Relaxed structures: ScSiTe3

In ScSiTe3, every Te atom was replaced by S or Se. Each began in the structure of ScSiTe3, and the atoms and the lattice relaxed within its symmetry.

ScSiTe3 (P-31m), relaxed in rVV10 (our DFT code):
{"group": "P-31m", "cell": {"a": 7.101, "c": 7.127}, "sites": [["Sc", "2c", "1/3", "2/3", 0], ["Si", "2e", 0, 0, 0.1622], ["Te", "6k", 0, 0.3451, 0.2636]]}

ScSiTe3 (P-31m), relaxed in LDA (VASP):
{"group": "P-31m", "cell": {"a": 6.907, "c": 6.896}, "sites": [["Sc", "2c", "1/3", "2/3", 0], ["Si", "2e", 0, 0, 0.1653], ["Te", "6k", 0, 0.3486, 0.2679]]}

ScSiTe3 (P-31m), relaxed in r2SCAN+D3(BJ)+SOC (our DFT code):
{"group": "P-31m", "cell": {"a": 7.015, "c": 7.154}, "sites": [["Sc", "2c", "1/3", "2/3", 0], ["Si", "2e", 0, 0, 0.1596], ["Te", "6k", 0, 0.3434, 0.2592]]}

ScSiTe3 (P-31m), relaxed in SCAN+rVV10 (VASP):
{"group": "P-31m", "cell": {"a": 7.026, "c": 7.149}, "sites": [["Sc", "2c", "1/3", "2/3", 0], ["Si", "2e", 0, 0, 0.1597], ["Te", "6k", 0, 0.3431, 0.26]]}

ScSiS3 (P-31m), relaxed in HSE06+D3 (VASP):
{"group": "P-31m", "cell": {"a": 6.181, "c": 6.6}, "sites": [["S", "6k", 0, 0.3352, 0.2452], ["Sc", "2c", "1/3", "2/3", 0], ["Si", "2e", 0, 0, 0.1676]]}

ScSiS3 (P-31m), relaxed in rVV10 (our DFT code):
{"group": "P-31m", "cell": {"a": 6.259, "c": 6.385}, "sites": [["S", "6k", 0, 0.3364, 0.2549], ["Sc", "2c", "1/3", "2/3", 0], ["Si", "2e", 0, 0, 0.1752]]}

ScSiS3 (P-31m), relaxed in r2SCAN+D3(BJ) (our DFT code):
{"group": "P-31m", "cell": {"a": 6.193, "c": 6.386}, "sites": [["S", "6k", 0, 0.3356, 0.2525], ["Sc", "2c", "1/3", "2/3", 0], ["Si", "2e", 0, 0, 0.1735]]}

ScSiS3 (P-31m), relaxed in LDA (VASP):
{"group": "P-31m", "cell": {"a": 6.114, "c": 6.192}, "sites": [["S", "6k", 0, 0.3401, 0.2594], ["Sc", "2c", "1/3", "2/3", 0], ["Si", "2e", 0, 0, 0.1787]]}

ScSiS3 (P-31m), relaxed in r2SCAN+D3(BJ)+SOC (our DFT code):
{"group": "P-31m", "cell": {"a": 6.193, "c": 6.387}, "sites": [["S", "6k", 0, 0.3356, 0.2525], ["Sc", "2c", "1/3", "2/3", 0], ["Si", "2e", 0, 0, 0.1735]]}

ScSiS3 (P-31m), relaxed in SCAN+rVV10 (VASP):
{"group": "P-31m", "cell": {"a": 6.204, "c": 6.417}, "sites": [["S", "6k", 0, 0.3349, 0.2515], ["Sc", "2c", "1/3", "2/3", 0], ["Si", "2e", 0, 0, 0.1726]]}

ScSiSe3 (P-31m), relaxed in rVV10 (our DFT code):
{"group": "P-31m", "cell": {"a": 6.564, "c": 6.673}, "sites": [["Sc", "2c", "1/3", "2/3", 0], ["Se", "6k", 0, 0.3418, 0.2608], ["Si", "2e", 0, 0, 0.1699]]}

ScSiSe3 (P-31m), relaxed in r2SCAN+D3(BJ) (our DFT code):
{"group": "P-31m", "cell": {"a": 6.478, "c": 6.674}, "sites": [["Sc", "2c", "1/3", "2/3", 0], ["Se", "6k", 0, 0.3402, 0.2569], ["Si", "2e", 0, 0, 0.1679]]}

ScSiSe3 (P-31m), relaxed in LDA (VASP):
{"group": "P-31m", "cell": {"a": 6.392, "c": 6.472}, "sites": [["Sc", "2c", "1/3", "2/3", 0], ["Se", "6k", 0, 0.3452, 0.2644], ["Si", "2e", 0, 0, 0.173]]}

ScSiSe3 (P-31m), relaxed in r2SCAN+D3(BJ)+SOC (our DFT code):
{"group": "P-31m", "cell": {"a": 6.478, "c": 6.674}, "sites": [["Sc", "2c", "1/3", "2/3", 0], ["Se", "6k", 0, 0.3402, 0.2569], ["Si", "2e", 0, 0, 0.1679]]}

ScSiSe3 (P-31m), relaxed in SCAN+rVV10 (VASP):
{"group": "P-31m", "cell": {"a": 6.492, "c": 6.722}, "sites": [["Sc", "2c", "1/3", "2/3", 0], ["Se", "6k", 0, 0.3396, 0.2556], ["Si", "2e", 0, 0, 0.1664]]}

ScSiSe3 (P-31m), held on the lattice of ScSiTe3, relaxed in HSE06+D3 (VASP):
{"group": "P-31m", "cell": {"a": 6.992, "c": 7.3}, "sites": [["Sc", "2c", "1/3", "2/3", 0], ["Se", "6k", 0, 0.3268, 0.2198], ["Si", "2e", 0, 0, 0.1529]]}

ScSiSe3 (P-31m), held on the lattice of ScSiTe3, relaxed in rVV10 (our DFT code):
{"group": "P-31m", "cell": {"a": 7.101, "c": 7.126}, "sites": [["Sc", "2c", "1/3", "2/3", 0], ["Se", "6k", 0, 0.3293, 0.2284], ["Si", "2e", 0, 0, 0.1592]]}

ScSiSe3 (P-31m), held on the lattice of ScSiTe3, relaxed in r2SCAN+D3(BJ) (our DFT code):
{"group": "P-31m", "cell": {"a": 7.013, "c": 7.157}, "sites": [["Sc", "2c", "1/3", "2/3", 0], ["Se", "6k", 0, 0.3269, 0.2236], ["Si", "2e", 0, 0, 0.1564]]}

ScSiSe3 (P-31m), held on the lattice of ScSiTe3, relaxed in LDA (VASP):
{"group": "P-31m", "cell": {"a": 6.907, "c": 6.895}, "sites": [["Sc", "2c", "1/3", "2/3", 0], ["Se", "6k", 0, 0.3317, 0.2285], ["Si", "2e", 0, 0, 0.1622]]}

ScSiSe3 (P-31m), held on the lattice of ScSiTe3, relaxed in r2SCAN+D3(BJ)+SOC (our DFT code):
{"group": "P-31m", "cell": {"a": 7.016, "c": 7.154}, "sites": [["Sc", "2c", "1/3", "2/3", 0], ["Se", "6k", 0, 0.3269, 0.2236], ["Si", "2e", 0, 0, 0.1565]]}

ScSiSe3 (P-31m), held on the lattice of ScSiTe3, relaxed in SCAN+rVV10 (VASP):
{"group": "P-31m", "cell": {"a": 7.026, "c": 7.149}, "sites": [["Sc", "2c", "1/3", "2/3", 0], ["Se", "6k", 0, 0.3265, 0.224], ["Si", "2e", 0, 0, 0.1564]]}
